Relaxed crystal structures

CuFeSe2 (I-42d), relaxed in r2SCAN:
{"group": "I-42d", "cell": {"a": 5.556, "c": 10.939}, "sites": [["Cu", "4a", 0, 0, 0], ["Fe", "4b", 0, 0, 0.5], ["Se", "8d", 0.2528, 0.25, 0.125]]}

AgCuFe2Se4 (I-4), relaxed in r2SCAN:
{"group": "I-4", "cell": {"a": 5.713, "c": 11.029}, "sites": [["Cu", "2a", 0, 0, 0], ["Ag", "2c", 0, 0.5, 0.25], ["Fe", "2b", 0, 0, 0.5], ["Fe", "2d", 0, 0.5, 0.75], ["Se", "8g", 0.2708, 0.2337, 0.1171]]}

AgCuFe2Se4 (I-4), relaxed in HSEsol:
{"group": "I-4", "cell": {"a": 5.694, "c": 10.969}, "sites": [["Cu", "2a", 0, 0, 0], ["Ag", "2c", 0, 0.5, 0.25], ["Fe", "2b", 0, 0, 0.5], ["Fe", "2d", 0, 0.5, 0.75], ["Se", "8g", 0.2704, 0.2355, 0.1178]]}

CsCuFe2Se4 (Pma2), relaxed in r2SCAN:
{"group": "Pma2", "cell": {"a": 15.598, "b": 5.523, "c": 5.529}, "sites": [["Cu", "2a", 0, 0, 0], ["Fe", "2a", 0, 0, 0.5008], ["Fe", "2b", 0, 0.5, -0.0031], ["Se", "4d", 0.0885, 0.2546, 0.2539], ["Se", "4d", 0.0891, 0.7464, 0.7457], ["Cs", "2c", 0.25, 0.7599, 0.2405]]}

CuFeSe2 (P-42m), relaxed in r2SCAN:
{"group": "P-42m", "cell": {"a": 5.517, "c": 5.42}, "sites": [["Cu", "2e", 0.5, 0, 0], ["Fe", "1a", 0, 0, 0], ["Fe", "1b", 0.5, 0.5, 0.5], ["Se", "4n", 0.2451, 0.2451, 0.2618]]}

CsCuFe2Se3S (Pc), relaxed in r2SCAN:
{"group": "Pc", "cell": {"a": 5.501, "b": 5.447, "c": 15.481, "beta": 89.82}, "sites": [["Cu", "2a", 0, 0.0007, 0], ["Fe", "2a", 0.4972, 0.0084, 0.0013], ["Fe", "2a", 0.0039, 0.4969, 0.0012], ["S", "2a", 0.2467, 0.2493, 0.0812], ["Se", "2a", 0.2585, 0.7453, 0.9107], ["Se", "2a", 0.7442, 0.7462, 0.09], ["Se", "2a", 0.7457, 0.2579, 0.9099], ["Cs", "2a", 0.2412, 0.7594, 0.2461]]}

CsLiFe2Se4 (Pma2), relaxed in r2SCAN:
{"group": "Pma2", "cell": {"a": 15.391, "b": 5.615, "c": 5.62}, "sites": [["Li", "2a", 0, 0, 0], ["Fe", "2a", 0, 0, 0.5027], ["Fe", "2b", 0, 0.5, -0.0016], ["Se", "4d", 0.0866, 0.2568, 0.258], ["Se", "4d", 0.0874, 0.7426, 0.7438], ["Cs", "2c", 0.25, 0.7552, 0.2454]]}

CsCuFe2Se4 (Pma2), relaxed in r2SCAN:
{"group": "Pma2", "cell": {"a": 15.36, "b": 5.544, "c": 5.652}, "sites": [["Fe", "2a", 0, 0, 0], ["Fe", "2a", 0, 0, 0.5018], ["Cu", "2b", 0, 0.5, -0.0011], ["Se", "4d", 0.0885, 0.2407, 0.2514], ["Se", "4d", 0.0888, 0.7589, 0.7504], ["Cs", "2c", 0.25, 0.7428, 0.2456]]}

Cs2LiCu2Fe2TaSe8 (P2), relaxed in r2SCAN:
{"group": "P2", "cell": {"a": 5.67, "b": 5.671, "c": 15.353, "beta": 89.48}, "sites": [["Li", "1a", 0, 0, 0], ["Fe", "1a", 0, 0.503, 0], ["Fe", "1c", 0.5, 0.9984, 0], ["Ta", "1b", 0, -0.0115, 0.5], ["Cu", "1b", 0, 0.4888, 0.5], ["Cu", "1d", 0.5, -0.0098, 0.5], ["Se", "2e", 0.2544, 0.2578, 0.0856], ["Se", "2e", 0.7408, 0.7442, 0.0866], ["Se", "2e", 0.2476, 0.2367, 0.4088], ["Se", "2e", 0.7542, 0.7433, 0.4092], ["Cs", "2e", 0.7495, 0.2451, 0.2484]]}

Cs2AgCu2Fe2TaSe8 (P2), relaxed in r2SCAN:
{"group": "P2", "cell": {"a": 5.687, "b": 5.688, "c": 15.398, "beta": 88.56}, "sites": [["Ag", "1a", 0, 0, 0], ["Fe", "1a", 0, 0.5015, 0], ["Fe", "1c", 0.5, 0.9979, 0], ["Ta", "1b", 0, 0.9674, 0.5], ["Cu", "1b", 0, 0.4675, 0.5], ["Cu", "1d", 0.5, 0.9688, 0.5], ["Se", "2e", 0.2666, 0.2733, 0.0886], ["Se", "2e", 0.7209, 0.7278, 0.0891], ["Se", "2e", 0.2513, 0.2153, 0.4093], ["Se", "2e", 0.7586, 0.7226, 0.4097], ["Cs", "2e", 0.7606, 0.2235, 0.2498]]}

Ag2Cu2FeGa3Se8 (P-4m2), relaxed in r2SCAN:
{"group": "P-4m2", "cell": {"a": 3.943, "c": 23.778}, "sites": [["Fe", "1a", 0, 0, 0], ["Ag", "2f", 0.5, 0.5, 0.1288], ["Ga", "2e", 0, 0, 0.2633], ["Cu", "2f", 0.5, 0.5, 0.3817], ["Ga", "1d", 0, 0, 0.5], ["Se", "2g", 0, 0.5, 0.0564], ["Se", "2g", 0, 0.5, 0.7966], ["Se", "2g", 0, 0.5, 0.3245], ["Se", "2g", 0, 0.5, 0.5609]]}

TlCuFe2Se4 (P31), relaxed in HSEsol:
{"group": "P3_1", "cell": {"a": 6.466, "c": 15.852}, "sites": [["Tl", "3a", 0.5468, 0.5566, 0.1667], ["Fe", "3a", 0.2774, -0.0041, -0.002], ["Fe", "3a", 0.9212, 0.3741, 0.0791], ["Cu", "3a", 0.5389, 0.619, 0.919], ["Se", "3a", 0.542, 0.0418, 0.1094], ["Se", "3a", 0.4963, 0.9596, 0.8842], ["Se", "3a", 0.8859, 0.663, -0.0019], ["Se", "3a", 0.2076, 0.3206, 1.0014]]}

RbCuFe2Se4 (P31), relaxed in HSEsol:
{"group": "P3_1", "cell": {"a": 6.516, "c": 16}, "sites": [["Rb", "3a", 0.5632, 0.5668, 0.1667], ["Fe", "3a", 0.2864, 0.9976, 0.9985], ["Fe", "3a", 0.9367, 0.3798, 0.0795], ["Cu", "3a", 0.5502, 0.6138, 0.919], ["Se", "3a", 0.5527, 0.0551, 0.1098], ["Se", "3a", 0.491, 0.9467, 0.8839], ["Se", "3a", 0.8963, 0.6675, 1.0012], ["Se", "3a", 0.2154, 0.3194, 0.0008]]}

NaAg2Cu2Fe5Se10 (I-4), relaxed in r2SCAN:
{"group": "I-4", "cell": {"a": 12.979, "c": 11.008}, "sites": [["Na", "2a", 0, 0, 0], ["Na", "2d", 0, 0.5, 0.75], ["Cu", "8g", 0.3949, 0.7976, -0.0063], ["Ag", "8g", 0.3992, 0.2955, 0.7577], ["Fe", "2b", 0, 0, 0.5], ["Fe", "8g", 0.3983, 0.8043, 0.5055], ["Fe", "2c", 0, 0.5, 0.25], ["Fe", "8g", 0.4019, 0.2962, 0.2446], ["Se", "8g", 0.1769, 0.0482, 0.1335], ["Se", "8g", 0.5527, 0.8331, 0.1028], ["Se", "8g", 0.955, 0.64, 0.1199], ["Se", "8g", 0.3577, 0.4393, 0.1193], ["Se", "8g", 0.7561, 0.234, 0.1175]]}

NaAg2Cu2Fe5Se10 (I-4), relaxed in r2SCAN+U:
{"group": "I-4", "cell": {"a": 13.079, "c": 11.08}, "sites": [["Na", "2a", 0, 0, 0], ["Na", "2d", 0, 0.5, 0.75], ["Cu", "8g", 0.3953, 0.7975, -0.0055], ["Ag", "8g", 0.3996, 0.2961, 0.7565], ["Fe", "2b", 0, 0, 0.5], ["Fe", "8g", 0.3985, 0.8042, 0.5055], ["Fe", "2c", 0, 0.5, 0.25], ["Fe", "8g", 0.4013, 0.2963, 0.245], ["Se", "8g", 0.1748, 0.0482, 0.1328], ["Se", "8g", 0.5525, 0.8344, 0.1045], ["Se", "8g", 0.9541, 0.6407, 0.1204], ["Se", "8g", 0.357, 0.4404, 0.12], ["Se", "8g", 0.7554, 0.2362, 0.1182]]}

NaAg2Cu2Fe5Se10 (P222), relaxed in r2SCAN:
{"group": "P222", "cell": {"a": 6.237, "b": 29.18, "c": 5.648}, "sites": [["Fe", "1a", 0, 0, 0], ["Fe", "1d", 0, 0, 0.5], ["Fe", "2m", 0, 0.1912, 0], ["Fe", "2n", 0, 0.1911, 0.5], ["Fe", "2m", 0, 0.3801, 0], ["Fe", "2n", 0, 0.38, 0.5], ["Cu", "2m", 0, 0.0967, 0], ["Cu", "2m", 0, 0.2856, 0], ["Na", "1c", 0, 0.5, 0], ["Na", "1b", 0.5, 0, 0], ["Ag", "2o", 0.5, 0.1914, 0], ["Ag", "2o", 0.5, 0.3797, 0], ["Se", "4u", 0.207, 0.0485, 0.2584], ["Se", "4u", 0.2176, 0.2384, 0.2568], ["Se", "4u", 0.782, 0.1441, 0.2562], ["Se", "4u", 0.2157, 0.4266, 0.2562], ["Se", "4u", 0.7825, 0.3325, 0.2563]]}

NaAg2Cu2Fe5Se10 (P2), relaxed in r2SCAN:
{"group": "P2", "cell": {"a": 6.193, "b": 5.63, "c": 29.061, "beta": 94.46}, "sites": [["Fe", "1a", 0, 0, 0], ["Fe", "1a", 0, 0.5027, 0], ["Fe", "2e", -0.0397, -0.0257, 0.1907], ["Fe", "2e", -0.0415, 0.4744, 0.1906], ["Fe", "2e", 0.0278, -0.0272, 0.3815], ["Fe", "2e", 0.0279, 0.4729, 0.3814], ["Cu", "2e", -0.0561, -0.021, 0.095], ["Cu", "2e", -0.0085, -0.0263, 0.2861], ["Na", "1b", 0, 0.0553, 0.5], ["Na", "1c", 0.5, 0.1777, 0], ["Ag", "2e", 0.4625, -0.0157, 0.1908], ["Ag", "2e", 0.5278, -0.0317, 0.3812], ["Se", "2e", 0.1732, 0.2559, 0.0574], ["Se", "2e", 0.2482, 0.7488, 0.9644], ["Se", "2e", 0.1937, 0.2323, 0.2388], ["Se", "2e", 0.728, 0.2296, 0.1414], ["Se", "2e", 0.1653, 0.7169, 0.1445], ["Se", "2e", 0.7561, 0.7174, 0.238], ["Se", "2e", 0.262, 0.2291, 0.4285], ["Se", "2e", 0.7907, 0.2299, 0.3335], ["Se", "2e", 0.2274, 0.7159, 0.3331], ["Se", "2e", 0.8303, 0.7165, 0.4289]]}
